Relaxed structures: P-3m1 PtSe2(0001) on P63/m Nb3S4(10-10)

5 cells of PtSe2(0001) on 2 of Nb3S4(10-10), with [1-100] along [0001]; the film is strained by +4.8% and +2.8% in the plane and −5.5% along its normal. The learned potential PET-MAD placed the film on the substrate, for up to three pairs of terminations. DFT then relaxed up to 6 Å on each side of the interface, with the rest of the substrate held and the rest of the film rigid, and the same atoms of each slab alone.

The interface (24 Nb, 15 Pt, 32 S and 30 Se atoms), relaxed in r2SCAN+rVV10:
101
Lattice="-6.7696 0 0 -3.3848 -9.5864 0 0 0 43.2" pbc="T T F"
S -7.615 -7.795 6.755
S -4.23 -7.795 6.755
S -5.922 -4.817 7.032
S -2.537 -4.817 7.032
S -5.922 -1.308 7.249
S -2.537 -1.308 7.249
Nb -7.612 -3.041 7.67
Nb -4.228 -3.041 7.67
Nb -9.306 -8.45 8.378
Nb -5.922 -8.45 8.378
Nb -7.618 -6.133 8.541
Nb -4.234 -6.133 8.541
Nb -5.922 -2.013 9.671
Nb -2.538 -2.013 9.671
S -7.615 -3.818 9.932
S -4.231 -3.818 9.932
S -4.233 -0.072 9.923
S -0.848 -0.072 9.923
S -5.925 -6.791 10.209
S -2.541 -6.791 10.209
Nb -9.308 -8.906 11.756
Nb -5.923 -8.906 11.756
S -5.923 -1.763 12.214
S -2.539 -1.763 12.214
S -7.616 -7.823 13.169
S -4.231 -7.823 13.169
Nb -4.231 -0.68 13.627
Nb -0.846 -0.68 13.627
S -7.616 -2.865 15.077
S -4.231 -2.865 15.077
S -5.923 0 15.459
S -2.539 0 15.459
S -5.923 -5.895 15.554
S -2.539 -5.895 15.554
Nb -7.616 -7.66 15.785
Nb -4.231 -7.66 15.785
Nb -2.54 -3.553 16.708
Nb -5.924 -3.547 16.709
Nb -4.243 -1.25 16.958
Nb -0.84 -1.247 16.957
Nb -5.938 -6.729 17.91
Nb -2.532 -6.717 17.905
S -7.622 -8.494 18.135
S -4.23 -8.48 18.142
S -7.609 -4.8 18.211
S -4.24 -4.809 18.218
S -5.928 -1.943 18.606
S -2.541 -1.931 18.595
Nb -2.536 -4.129 19.984
Nb -5.943 -4.148 20.059
S -5.947 -6.577 20.578
S -2.505 -6.569 20.573
S -4.227 -3.071 21.393
S -7.633 -3.047 21.444
Nb -4.152 -5.447 21.904
Nb -7.667 -5.4 21.965
Se -5.997 -6.357 23.835
Se -2.754 -4.633 23.916
Se -9.316 -8.43 24.012
Se -2.554 -0.739 24.022
Se -5.886 -2.605 24.088
Pt -7.078 -8.435 25.251
Pt -3.636 -6.523 25.27
Pt -6.983 -4.54 25.25
Pt -3.674 -2.632 25.298
Pt -0.312 -0.739 25.291
Se -8.122 -6.471 26.448
Se -4.846 -8.393 26.463
Se -4.727 -4.593 26.515
Se -1.409 -2.681 26.474
Se -4.845 -0.737 26.523
Se -9.396 -8.4 28.859
Se -6.011 -6.483 28.859
Se -2.626 -4.566 28.859
Se -6.011 -2.648 28.859
Se -2.626 -0.731 28.859
Pt -7.149 -8.399 30.088
Pt -3.764 -6.482 30.088
Pt -7.149 -4.565 30.088
Pt -3.764 -2.647 30.088
Pt -0.379 -0.73 30.088
Se -4.9 -8.4 31.315
Se -8.284 -6.482 31.315
Se -4.9 -4.565 31.315
Se -1.515 -2.648 31.315
Se -4.9 -0.731 31.315
Se -9.441 -8.405 33.934
Se -6.056 -6.488 33.934
Se -2.671 -4.571 33.934
Se -6.056 -2.654 33.934
Se -2.671 -0.736 33.934
Pt -7.192 -8.405 35.151
Pt -3.807 -6.488 35.151
Pt -7.192 -4.571 35.151
Pt -3.807 -2.653 35.151
Pt -0.422 -0.736 35.151
Se -4.945 -8.406 36.379
Se -8.33 -6.489 36.379
Se -4.945 -4.571 36.379
Se -1.56 -2.654 36.379
Se -4.945 -0.737 36.379

The strained slab of P-3m1 PtSe2(0001) alone (15 Pt and 30 Se atoms), relaxed in r2SCAN+rVV10:
45
Lattice="-6.7696 0 0 -3.3848 -9.5864 0 0 0 25.6" pbc="T T F"
Se -9.401 -8.413 6.546
Se -6.017 -6.496 6.545
Se -2.632 -4.578 6.546
Se -6.017 -2.661 6.545
Se -2.632 -0.744 6.546
Pt -7.154 -8.414 7.784
Pt -3.77 -6.496 7.784
Pt -7.154 -4.579 7.784
Pt -3.77 -2.662 7.784
Pt -0.385 -0.745 7.784
Se -4.906 -8.414 9.003
Se -8.291 -6.497 9.002
Se -4.906 -4.58 9.003
Se -1.521 -2.662 9.003
Se -4.906 -0.745 9.003
Se -9.449 -8.411 11.573
Se -6.064 -6.494 11.573
Se -2.679 -4.577 11.573
Se -6.064 -2.659 11.573
Se -2.679 -0.742 11.573
Pt -7.202 -8.41 12.802
Pt -3.817 -6.493 12.802
Pt -7.202 -4.576 12.802
Pt -3.817 -2.658 12.802
Pt -0.433 -0.741 12.802
Se -4.953 -8.411 14.029
Se -8.338 -6.493 14.029
Se -4.953 -4.576 14.029
Se -1.568 -2.659 14.029
Se -4.953 -0.741 14.029
Se -9.494 -8.416 16.648
Se -6.109 -6.499 16.648
Se -2.725 -4.582 16.648
Se -6.109 -2.664 16.648
Se -2.725 -0.747 16.648
Pt -7.245 -8.416 17.865
Pt -3.861 -6.499 17.865
Pt -7.245 -4.582 17.865
Pt -3.861 -2.664 17.865
Pt -0.476 -0.747 17.865
Se -4.998 -8.417 19.092
Se -8.383 -6.499 19.092
Se -4.998 -4.582 19.092
Se -1.613 -2.665 19.092
Se -4.998 -0.748 19.092

The interface (24 Nb, 15 Pt, 32 S and 30 Se atoms), relaxed in r2SCAN+rVV10:
101
Lattice="-6.7696 0 0 -3.3848 -9.5864 0 0 0 43.2" pbc="T T F"
Nb -5.92 -4.181 6.508
Nb -2.536 -4.181 6.508
S -5.919 -6.513 6.727
S -2.534 -6.513 6.727
S -7.615 -2.953 7.784
S -4.231 -2.953 7.784
Nb -7.609 -5.448 8.203
Nb -4.225 -5.448 8.203
S -7.614 -7.628 9.666
S -4.229 -7.628 9.666
S -5.923 -4.776 10.066
S -2.538 -4.776 10.066
S -5.923 -1.068 10.177
S -2.538 -1.068 10.177
Nb -7.615 -2.836 10.407
Nb -4.23 -2.836 10.407
Nb -9.305 -8.31 11.317
Nb -5.921 -8.31 11.317
Nb -7.615 -6.042 11.575
Nb -4.231 -6.042 11.575
Nb -5.923 -1.927 12.508
Nb -2.539 -1.927 12.508
S -7.616 -3.691 12.739
S -4.231 -3.691 12.739
S -4.231 0 12.834
S -0.846 0 12.834
S -5.923 -6.722 13.216
S -2.539 -6.722 13.216
Nb -9.308 -8.906 14.666
Nb -5.923 -8.906 14.666
S -5.923 -1.763 15.124
S -2.539 -1.763 15.124
S -7.616 -7.823 16.079
S -4.231 -7.823 16.079
Nb -4.231 -0.68 16.537
Nb -0.846 -0.68 16.537
S -7.619 -2.832 18.092
S -4.225 -2.829 18.054
S -9.309 -9.528 18.355
S -5.927 -9.525 18.35
S -5.921 -5.846 18.386
S -2.544 -5.836 18.425
Nb -7.625 -7.601 18.676
Nb -4.228 -7.617 18.673
Nb -5.885 -3.585 19.692
Nb -2.569 -3.555 19.718
Nb -4.236 -1.132 19.845
Nb -0.854 -1.106 19.853
Nb -5.931 -6.592 20.699
Nb -2.542 -6.595 20.752
S -7.617 -8.351 21.073
S -4.242 -8.347 21.074
S -7.617 -4.769 21.249
S -4.234 -4.777 21.254
S -5.93 -1.882 21.408
S -2.544 -1.824 21.429
Se -2.557 -6.689 24.117
Se -5.92 -8.62 24.187
Se -5.916 -4.765 24.201
Se -2.529 -2.877 24.243
Se -5.911 -0.923 24.249
Pt -3.684 -8.602 25.428
Pt -7.065 -6.693 25.397
Pt -3.684 -4.785 25.431
Pt -7.051 -2.858 25.462
Pt -3.664 -0.943 25.457
Se -8.201 -8.599 26.641
Se -4.849 -6.696 26.649
Se -8.198 -4.789 26.641
Se -4.787 -2.876 26.672
Se -1.407 -0.922 26.671
Se -5.975 -8.608 29.09
Se -2.591 -6.691 29.09
Se -5.975 -4.774 29.09
Se -2.591 -2.857 29.09
Se -5.975 -0.939 29.09
Pt -3.729 -8.607 30.319
Pt -7.113 -6.69 30.319
Pt -3.729 -4.773 30.319
Pt -7.113 -2.856 30.319
Pt -3.729 -0.938 30.319
Se -8.249 -8.608 31.546
Se -4.864 -6.69 31.546
Se -8.249 -4.773 31.546
Se -4.864 -2.856 31.546
Se -1.479 -0.939 31.546
Se -6.021 -8.614 34.166
Se -2.636 -6.696 34.166
Se -6.02 -4.779 34.166
Se -2.636 -2.862 34.166
Se -6.021 -0.944 34.166
Pt -3.772 -8.613 35.382
Pt -7.156 -6.696 35.382
Pt -3.772 -4.779 35.382
Pt -7.156 -2.861 35.382
Pt -3.772 -0.944 35.382
Se -8.294 -8.614 36.61
Se -4.909 -6.697 36.61
Se -8.294 -4.779 36.61
Se -4.909 -2.862 36.61
Se -1.524 -0.945 36.61
